Relaxed structures from a DFT study of Fe on Ga's site at the threading edge (a-type) dislocation in GaN (P63mc)

They can include metastable forms and reference structures, such as a clean host or a free molecule. Learned potentials proposed many of the starting structures, and made any amorphous part.

The defect in the dipole's cell (FeGa339N340, charge -1, net moment 4 μB), relaxed in r2SCAN:
680
Lattice="27.1054 0 -0.0001 1.511 27.6512 -0.0001 0 0 10.3674" pbc="T T T"
Ga 19.522 1.546 -0.001
Ga 16.192 1.603 -0.001
Ga 22.862 1.603 -0.001
Ga 12.823 1.762 0
Ga 26.249 1.754 0
Ga 2.556 1.933 -0.001
Ga 9.43 1.941 -0.001
Ga 4.122 4.733 0.001
Ga 7.868 4.748 0.002
Ga 19.522 7.012 -0.001
Ga 22.719 7.035 -0.001
Ga 17.973 9.807 0.002
Ga 21.072 9.774 0.002
Ga 14.91 9.942 0.002
Ga 24.163 9.853 0.003
Ga 27.192 10.047 0.002
Ga 11.895 10.127 0.002
Ga 19.517 12.547 0.002
Ga 22.576 12.57 0.002
Ga 16.495 12.695 0
Ga 25.584 12.769 0.001
Ga 13.5 12.894 0
Ga 1.441 13.058 0.001
Ga 10.525 13.121 0.001
Ga 4.449 13.264 0.001
Ga 7.513 13.284 0.001
Ga 24.014 15.472 -0.001
Ga 26.976 15.77 0.001
Ga 12.078 15.86 0.002
Ga 2.892 15.973 0.003
Ga 9.045 16.012 0.003
Ga 5.966 16.054 0.003
Ga 16.727 18.418 0
Ga 25.323 18.481 0.002
Ga 13.698 18.603 0.001
Ga 1.266 18.683 0.003
Ga 10.621 18.744 0.003
Ga 4.374 18.794 0.003
Ga 7.504 18.813 0.003
Ga 18.833 21.112 0.006
Ga 9.115 21.539 -0.001
Ga 5.89 21.555 0
Ga 21.056 23.703 0.025
Ga 17.514 23.89 0.021
Ga 24.553 23.913 0.002
Ga 14.143 24.068 -0.001
Ga 19.348 26.479 0.002
Ga 22.723 26.495 0.003
Ga 15.945 26.653 0.005
Ga 26.142 26.665 0.001
Ga 2.443 26.841 0
Ga 12.557 26.832 -0.001
N 17.976 9.815 1.947
N 21.076 9.78 1.946
N 24.169 9.86 1.946
N 14.905 9.951 1.949
N 11.876 10.14 1.947
N 27.21 10.056 1.945
N 3.034 10.376 1.926
N 8.941 10.415 1.927
N 5.987 10.648 1.903
N 19.524 12.561 1.937
N 22.571 12.584 1.937
N 16.5 12.702 1.942
N 25.579 12.778 1.94
N 13.505 12.909 1.945
N 1.434 13.067 1.939
N 10.53 13.131 1.94
N 4.436 13.291 1.932
N 7.524 13.311 1.933
N 21.035 15.296 1.919
N 18.043 15.427 1.93
N 24.019 15.476 1.931
N 15.074 15.673 1.942
N 26.972 15.782 1.941
N 12.081 15.874 1.944
N 2.884 15.988 1.941
N 9.053 16.027 1.942
N 5.967 16.066 1.942
N 19.573 18.109 1.909
N 22.481 18.137 1.906
N 16.673 18.419 1.935
N 25.364 18.497 1.937
N 13.672 18.613 1.943
N 1.284 18.693 1.943
N 4.38 18.799 1.946
N 7.505 18.818 1.947
N 10.615 18.752 1.946
N 18.526 21.101 1.893
N 23.471 21.176 1.927
N 15.464 21.29 1.946
N 26.584 21.34 1.947
N 12.3 21.443 1.95
N 17.422 23.884 1.947
N 19.523 1.529 1.964
N 16.195 1.583 1.965
N 22.867 1.585 1.965
N 12.816 1.747 1.965
N 26.257 1.731 1.964
N 2.562 1.911 1.967
N 9.421 1.924 1.967
N 5.995 2.087 1.974
N 17.882 4.277 1.96
N 21.165 4.265 1.961
N 24.477 4.34 1.961
N 14.588 4.368 1.962
N 0.733 4.498 1.964
N 11.242 4.534 1.965
N 4.169 4.707 1.973
N 7.818 4.724 1.974
N 19.524 7.009 1.955
N 22.733 7.032 1.955
N 16.323 7.072 1.956
N 25.956 7.147 1.956
N 13.121 7.209 1.957
N 2.093 7.362 1.954
N 9.891 7.41 1.955
N 5.21 7.795 1.954
N 6.779 7.804 1.955
N 2.679 21.482 1.951
N 5.896 21.549 1.953
N 9.106 21.534 1.953
N 21.183 23.678 1.968
N 24.599 23.907 1.964
N 14.106 24.059 1.958
N 27.969 24.083 1.959
N 4.201 24.223 1.959
N 10.796 24.209 1.959
N 7.503 24.267 1.959
N 19.357 26.445 1.971
N 22.741 26.484 1.97
N 15.931 26.642 1.966
N 26.155 26.645 1.964
N 2.448 26.816 1.963
N 12.548 26.814 1.963
N 5.832 26.968 1.966
N 9.177 26.967 1.965
Ga 19.886 19.966 2.487
Ga 22.122 19.971 2.485
Fe 19.217 22.919 2.541
Ga 17.852 0.652 2.59
Ga 21.201 0.676 2.592
Ga 14.473 0.818 2.593
Ga 24.59 0.827 2.592
Ga 0.89 1.001 2.593
Ga 11.087 0.999 2.593
Ga 4.309 1.169 2.591
Ga 7.682 1.17 2.59
Ga 16.22 3.428 2.592
Ga 19.52 3.374 2.592
Ga 22.834 3.425 2.592
Ga 12.883 3.583 2.593
Ga 26.187 3.567 2.593
Ga 2.484 3.751 2.597
Ga 9.5 3.765 2.597
Ga 5.996 3.964 2.598
Ga 17.908 6.118 2.593
Ga 21.134 6.105 2.593
Ga 14.687 6.211 2.593
Ga 24.374 6.178 2.593
Ga 0.529 6.333 2.592
Ga 11.45 6.373 2.592
Ga 3.818 6.53 2.594
Ga 8.175 6.549 2.595
Ga 19.518 8.847 2.595
Ga 16.401 8.914 2.596
Ga 22.648 8.869 2.596
Ga 25.755 8.983 2.597
Ga 13.323 9.053 2.597
Ga 1.698 9.187 2.599
Ga 10.29 9.242 2.598
Ga 4.609 9.552 2.592
Ga 7.377 9.567 2.592
Ga 17.978 11.649 2.594
Ga 21.055 11.61 2.594
Ga 24.128 11.693 2.595
Ga 14.944 11.796 2.594
Ga 27.148 11.898 2.594
Ga 11.944 11.992 2.594
Ga 3.004 12.197 2.594
Ga 8.971 12.237 2.594
Ga 5.986 12.404 2.594
Ga 19.509 14.382 2.589
Ga 22.57 14.403 2.59
Ga 16.497 14.539 2.59
Ga 25.577 14.611 2.591
Ga 13.519 14.759 2.592
Ga 1.434 14.899 2.593
Ga 10.526 14.965 2.594
Ga 4.443 15.096 2.596
Ga 7.504 15.116 2.596
Ga 21.032 17.099 2.573
Ga 18.054 17.254 2.581
Ga 24.005 17.299 2.584
Ga 15.12 17.523 2.589
Ga 26.933 17.62 2.592
Ga 12.109 17.714 2.591
Ga 2.858 17.812 2.594
Ga 5.949 17.888 2.594
Ga 9.048 17.852 2.594
Ga 16.967 20.252 2.576
Ga 25.077 20.316 2.583
Ga 13.848 20.449 2.583
Ga 28.22 20.518 2.586
Ga 4.305 20.627 2.589
Ga 7.5 20.648 2.59
Ga 10.686 20.584 2.588
Ga 22.931 22.955 2.58
Ga 15.752 23.118 2.577
Ga 26.328 23.159 2.583
Ga 2.565 23.311 2.587
Ga 12.425 23.276 2.585
Ga 5.864 23.383 2.589
Ga 9.141 23.369 2.588
Ga 21.059 25.528 2.586
Ga 17.596 25.677 2.585
Ga 24.483 25.734 2.587
Ga 14.207 25.888 2.586
Ga 27.89 25.912 2.589
Ga 10.837 26.049 2.589
Ga 4.169 26.062 2.59
Ga 7.506 26.109 2.589
N 17.913 6.124 4.547
N 21.128 6.113 4.547
N 14.71 6.213 4.546
N 24.349 6.183 4.546
N 0.448 6.324 4.542
N 11.534 6.361 4.543
N 3.561 6.489 4.523
N 8.437 6.508 4.524
N 19.515 8.841 4.54
N 16.403 8.903 4.54
N 22.643 8.863 4.539
N 13.34 9.037 4.539
N 25.74 8.97 4.537
N 1.66 9.167 4.534
N 10.331 9.219 4.535
N 4.537 9.537 4.504
N 7.451 9.552 4.505
N 17.967 11.63 4.534
N 21.055 11.595 4.533
N 24.138 11.675 4.533
N 14.937 11.779 4.536
N 27.155 11.882 4.535
N 11.94 11.972 4.538
N 3.001 12.191 4.526
N 8.976 12.23 4.527
N 5.987 12.368 4.515
N 19.497 14.349 4.521
N 22.585 14.372 4.521
N 16.491 14.524 4.529
N 25.587 14.598 4.529
N 13.513 14.74 4.537
N 1.442 14.887 4.532
N 10.518 14.952 4.535
N 4.45 15.079 4.53
N 7.497 15.099 4.531
N 21.035 17.016 4.49
N 18.08 17.243 4.511
N 23.988 17.29 4.513
N 15.141 17.511 4.535
N 26.919 17.609 4.534
N 12.113 17.701 4.539
N 2.854 17.803 4.537
N 9.044 17.842 4.539
N 5.946 17.881 4.538
N 20.242 19.861 4.54
N 21.811 19.873 4.533
N 17.127 20.247 4.541
N 24.939 20.303 4.54
N 13.895 20.444 4.544
N 28.18 20.518 4.545
N 4.293 20.63 4.545
N 10.696 20.584 4.545
N 7.498 20.651 4.545
N 17.849 0.694 4.558
N 21.202 0.702 4.56
N 14.472 0.848 4.557
N 24.59 0.855 4.556
N 0.889 1.03 4.557
N 11.085 1.025 4.558
N 4.313 1.203 4.562
N 7.675 1.202 4.562
N 16.219 3.45 4.553
N 19.521 3.395 4.553
N 22.832 3.445 4.554
N 12.889 3.599 4.554
N 26.179 3.586 4.554
N 2.471 3.765 4.561
N 9.513 3.777 4.562
N 5.996 4.025 4.574
N 19.226 22.956 4.643
N 22.878 22.962 4.563
N 15.779 23.127 4.556
N 26.308 23.17 4.553
N 2.559 23.328 4.551
N 12.433 23.288 4.551
N 5.862 23.397 4.55
N 9.141 23.382 4.55
N 21.044 25.584 4.567
N 17.604 25.739 4.556
N 24.477 25.758 4.557
N 14.206 25.915 4.553
N 27.888 25.94 4.555
N 4.171 26.09 4.556
N 7.505 26.131 4.555
N 10.832 26.074 4.555
Ga 4.884 7.713 5.088
Ga 7.11 7.726 5.09
Ga 19.521 1.547 5.181
Ga 16.192 1.603 5.181
Ga 22.861 1.602 5.183
Ga 12.824 1.761 5.183
Ga 26.249 1.753 5.183
Ga 2.556 1.933 5.183
Ga 9.43 1.94 5.183
Ga 5.997 2.117 5.18
Ga 17.883 4.287 5.182
Ga 21.162 4.277 5.182
Ga 14.595 4.379 5.18
Ga 24.466 4.354 5.181
Ga 0.711 4.509 5.179
Ga 11.265 4.54 5.178
Ga 4.122 4.732 5.185
Ga 7.868 4.748 5.186
Ga 19.522 7.012 5.183
Ga 22.719 7.035 5.183
Ga 16.334 7.072 5.182
Ga 25.91 7.147 5.181
Ga 13.168 7.205 5.18
Ga 1.945 7.352 5.181
Ga 10.043 7.397 5.181
Ga 17.973 9.807 5.186
Ga 21.072 9.774 5.186
Ga 14.91 9.942 5.185
Ga 24.163 9.853 5.187
Ga 27.192 10.047 5.186
Ga 11.895 10.127 5.186
Ga 3.011 10.375 5.181
Ga 8.968 10.412 5.181
Ga 5.989 10.572 5.17
Ga 19.517 12.547 5.185
Ga 22.576 12.57 5.186
Ga 16.495 12.695 5.184
Ga 25.584 12.769 5.185
Ga 13.5 12.894 5.184
Ga 1.441 13.058 5.184
Ga 10.525 13.121 5.185
Ga 4.449 13.265 5.185
Ga 7.513 13.284 5.185
Ga 21.034 15.264 5.182
Ga 18.05 15.428 5.181
Ga 24.014 15.473 5.182
Ga 15.077 15.665 5.183
Ga 26.976 15.77 5.184
Ga 12.079 15.861 5.186
Ga 2.892 15.973 5.187
Ga 9.045 16.012 5.187
Ga 5.966 16.054 5.187
Ga 19.642 18.105 5.173
Ga 22.41 18.121 5.175
Ga 16.732 18.422 5.18
Ga 25.322 18.482 5.185
Ga 13.699 18.604 5.184
Ga 1.266 18.684 5.187
Ga 10.622 18.744 5.186
Ga 4.374 18.794 5.187
Ga 7.504 18.813 5.187
Ga 18.86 21.14 5.177
Ga 23.206 21.142 5.175
Ga 15.578 21.287 5.173
Ga 26.497 21.333 5.179
Ga 12.338 21.444 5.181
Ga 2.652 21.487 5.182
Ga 9.116 21.539 5.183
Ga 5.89 21.555 5.184
Ga 21.013 23.692 5.192
Ga 17.557 23.883 5.18
Ga 24.545 23.913 5.184
Ga 14.151 24.069 5.179
Ga 27.949 24.099 5.182
Ga 4.197 24.241 5.182
Ga 10.81 24.222 5.181
Ga 7.506 24.281 5.182
Ga 19.35 26.479 5.176
Ga 22.721 26.491 5.18
Ga 15.948 26.65 5.18
Ga 26.14 26.664 5.184
Ga 2.443 26.841 5.183
Ga 12.558 26.831 5.182
Ga 5.835 26.991 5.182
Ga 9.178 26.987 5.182
N 19.523 1.529 7.147
N 16.194 1.583 7.148
N 22.863 1.578 7.149
N 12.817 1.744 7.148
N 26.254 1.729 7.148
N 17.882 4.276 7.144
N 21.166 4.264 7.144
N 24.475 4.338 7.145
N 14.587 4.368 7.146
N 0.732 4.497 7.148
N 11.242 4.532 7.149
N 19.524 7.008 7.139
N 22.733 7.031 7.139
N 16.323 7.072 7.139
N 25.956 7.146 7.14
N 13.121 7.209 7.141
N 2.093 7.361 7.138
N 9.892 7.409 7.139
N 5.21 7.795 7.137
N 6.779 7.804 7.138
N 17.976 9.815 7.131
N 21.076 9.78 7.13
N 24.169 9.86 7.13
N 14.905 9.952 7.132
N 11.876 10.141 7.131
N 27.21 10.055 7.129
N 3.034 10.376 7.11
N 8.941 10.415 7.111
N 5.987 10.648 7.087
N 19.524 12.561 7.121
N 22.571 12.583 7.121
N 16.501 12.703 7.125
N 25.58 12.777 7.124
N 13.506 12.911 7.129
N 1.434 13.067 7.123
N 10.53 13.132 7.124
N 4.436 13.291 7.116
N 7.524 13.311 7.116
N 21.034 15.294 7.102
N 18.044 15.428 7.114
N 24.02 15.474 7.114
N 15.078 15.679 7.126
N 26.972 15.782 7.125
N 12.083 15.875 7.127
N 2.884 15.988 7.125
N 9.054 16.028 7.126
N 5.967 16.066 7.126
N 19.569 18.107 7.087
N 22.484 18.129 7.088
N 16.685 18.432 7.117
N 25.363 18.497 7.121
N 13.678 18.616 7.126
N 1.284 18.694 7.127
N 4.381 18.799 7.13
N 7.506 18.818 7.131
N 10.617 18.753 7.13
N 18.577 21.145 7.12
N 23.468 21.174 7.106
N 15.48 21.295 7.123
N 26.582 21.34 7.13
N 12.308 21.444 7.133
N 2.678 21.482 7.135
N 5.896 21.549 7.137
N 9.109 21.534 7.136
N 24.57 23.902 7.149
N 14.128 24.06 7.14
N 27.961 24.081 7.143
N 4.2 24.222 7.143
N 10.803 24.209 7.142
N 7.505 24.267 7.143
N 15.937 26.634 7.146
N 26.148 26.639 7.148
N 2.446 26.815 7.147
N 12.552 26.812 7.146
N 5.832 26.967 7.149
N 9.179 26.966 7.149
N 2.562 1.911 7.151
N 9.421 1.923 7.151
N 5.995 2.086 7.158
N 4.168 4.707 7.157
N 7.818 4.724 7.158
N 21.053 23.641 7.177
N 17.5 23.882 7.159
N 19.353 26.455 7.151
N 22.724 26.464 7.153
Ga 19.907 19.936 7.678
Ga 22.134 19.96 7.669
Ga 17.853 0.66 7.775
Ga 21.195 0.668 7.774
Ga 14.474 0.817 7.776
Ga 24.587 0.823 7.776
Ga 0.889 0.999 7.777
Ga 11.087 0.998 7.777
Ga 4.309 1.169 7.774
Ga 7.682 1.169 7.774
Ga 16.219 3.429 7.776
Ga 19.521 3.374 7.776
Ga 22.832 3.421 7.776
Ga 12.883 3.582 7.776
Ga 26.186 3.565 7.777
Ga 2.483 3.75 7.781
Ga 9.501 3.764 7.781
Ga 5.996 3.964 7.781
Ga 17.908 6.118 7.777
Ga 21.134 6.105 7.777
Ga 14.687 6.211 7.776
Ga 24.373 6.177 7.777
Ga 0.528 6.332 7.776
Ga 11.45 6.372 7.776
Ga 3.817 6.53 7.777
Ga 8.175 6.549 7.778
Ga 19.518 8.847 7.779
Ga 16.401 8.913 7.78
Ga 22.648 8.869 7.779
Ga 25.755 8.982 7.781
Ga 13.324 9.053 7.78
Ga 1.698 9.187 7.782
Ga 10.291 9.242 7.782
Ga 4.609 9.552 7.776
Ga 7.377 9.567 7.775
Ga 17.978 11.649 7.778
Ga 21.055 11.61 7.778
Ga 24.128 11.693 7.779
Ga 14.944 11.797 7.778
Ga 27.148 11.898 7.778
Ga 11.945 11.993 7.777
Ga 3.005 12.197 7.778
Ga 8.971 12.237 7.778
Ga 5.986 12.404 7.778
Ga 19.509 14.381 7.773
Ga 22.57 14.402 7.774
Ga 16.497 14.539 7.774
Ga 25.578 14.61 7.775
Ga 13.522 14.762 7.775
Ga 1.434 14.899 7.777
Ga 10.527 14.966 7.777
Ga 4.444 15.097 7.78
Ga 7.505 15.117 7.779
Ga 21.032 17.096 7.756
Ga 18.054 17.251 7.767
Ga 24.008 17.295 7.768
Ga 15.127 17.53 7.772
Ga 26.933 17.62 7.775
Ga 12.113 17.716 7.775
Ga 2.858 17.812 7.778
Ga 5.949 17.889 7.778
Ga 9.05 17.853 7.777
Ga 16.973 20.26 7.763
Ga 25.077 20.316 7.767
Ga 13.856 20.451 7.767
Ga 28.219 20.519 7.77
Ga 4.305 20.627 7.773
Ga 7.502 20.648 7.774
Ga 10.689 20.585 7.772
Ga 19.154 22.909 7.776
Ga 22.909 22.933 7.77
Ga 15.76 23.114 7.764
Ga 26.319 23.157 7.766
Ga 2.562 23.311 7.77
Ga 12.433 23.276 7.768
Ga 5.864 23.382 7.772
Ga 9.144 23.369 7.772
Ga 21.038 25.537 7.774
Ga 17.599 25.708 7.776
Ga 24.475 25.729 7.773
Ga 14.208 25.889 7.773
Ga 27.887 25.911 7.773
Ga 10.839 26.048 7.773
Ga 4.168 26.061 7.773
Ga 7.507 26.109 7.773
N 17.849 0.693 9.743
N 21.202 0.702 9.741
N 14.471 0.848 9.739
N 24.59 0.855 9.739
N 0.889 1.03 9.741
N 11.085 1.025 9.741
N 4.313 1.203 9.745
N 7.675 1.202 9.745
N 16.219 3.45 9.737
N 19.521 3.394 9.737
N 22.832 3.445 9.737
N 12.889 3.599 9.738
N 26.179 3.586 9.737
N 2.471 3.766 9.745
N 9.513 3.777 9.745
N 17.912 6.124 9.73
N 21.128 6.113 9.73
N 14.71 6.213 9.73
N 24.349 6.183 9.729
N 0.448 6.324 9.726
N 11.534 6.361 9.727
N 3.561 6.489 9.707
N 8.437 6.508 9.708
N 19.515 8.841 9.724
N 16.403 8.903 9.723
N 22.643 8.863 9.723
N 13.34 9.037 9.723
N 25.74 8.97 9.721
N 1.66 9.167 9.717
N 10.331 9.219 9.719
N 4.537 9.537 9.688
N 7.451 9.552 9.689
N 17.967 11.63 9.717
N 21.055 11.595 9.717
N 24.138 11.675 9.717
N 14.937 11.778 9.72
N 27.155 11.882 9.718
N 11.94 11.972 9.721
N 3.001 12.191 9.709
N 8.976 12.23 9.71
N 5.987 12.368 9.698
N 19.497 14.349 9.705
N 22.585 14.371 9.705
N 16.491 14.524 9.713
N 25.587 14.597 9.713
N 13.512 14.739 9.72
N 1.442 14.887 9.716
N 10.518 14.952 9.718
N 4.45 15.079 9.714
N 7.496 15.099 9.714
N 21.035 17.016 9.673
N 18.081 17.245 9.697
N 23.988 17.29 9.697
N 15.139 17.509 9.716
N 26.92 17.608 9.718
N 12.112 17.701 9.722
N 2.854 17.803 9.721
N 9.044 17.842 9.722
N 5.945 17.881 9.722
N 20.243 19.858 9.719
N 21.816 19.872 9.718
N 17.108 20.24 9.711
N 24.94 20.303 9.724
N 13.89 20.442 9.726
N 28.18 20.518 9.728
N 4.292 20.63 9.729
N 10.694 20.584 9.728
N 7.498 20.65 9.729
N 22.886 22.956 9.735
N 15.764 23.119 9.727
N 26.309 23.169 9.734
N 2.559 23.328 9.734
N 12.43 23.288 9.732
N 5.861 23.397 9.734
N 9.14 23.382 9.733
N 21.042 25.585 9.747
N 17.604 25.741 9.74
N 24.476 25.758 9.74
N 14.205 25.915 9.738
N 27.888 25.94 9.738
N 4.171 26.09 9.739
N 7.505 26.131 9.738
N 10.831 26.074 9.739
N 5.996 4.025 9.758
N 19.211 22.942 9.753
Ga 4.884 7.713 10.272
Ga 7.11 7.726 10.273
Ga 5.997 2.117 10.364
Ga 17.883 4.287 10.366
Ga 21.162 4.277 10.366
Ga 14.595 4.378 10.364
Ga 24.466 4.354 10.365
Ga 0.711 4.509 10.363
Ga 11.265 4.54 10.362
Ga 16.334 7.072 10.366
Ga 25.91 7.147 10.365
Ga 13.168 7.205 10.364
Ga 1.945 7.352 10.365
Ga 10.043 7.397 10.365
Ga 3.011 10.375 10.365
Ga 8.968 10.412 10.365
Ga 5.989 10.572 10.354
Ga 21.034 15.264 10.366
Ga 18.05 15.428 10.365
Ga 15.076 15.663 10.366
Ga 19.644 18.103 10.365
Ga 22.41 18.119 10.362
Ga 23.209 21.138 10.366
Ga 15.568 21.282 10.365
Ga 26.498 21.333 10.364
Ga 12.335 21.443 10.365
Ga 2.652 21.487 10.366
Ga 27.95 24.099 10.365
Ga 4.197 24.241 10.366
Ga 10.807 24.222 10.365
Ga 7.506 24.281 10.366
Ga 5.835 26.991 10.366
Ga 9.178 26.988 10.365
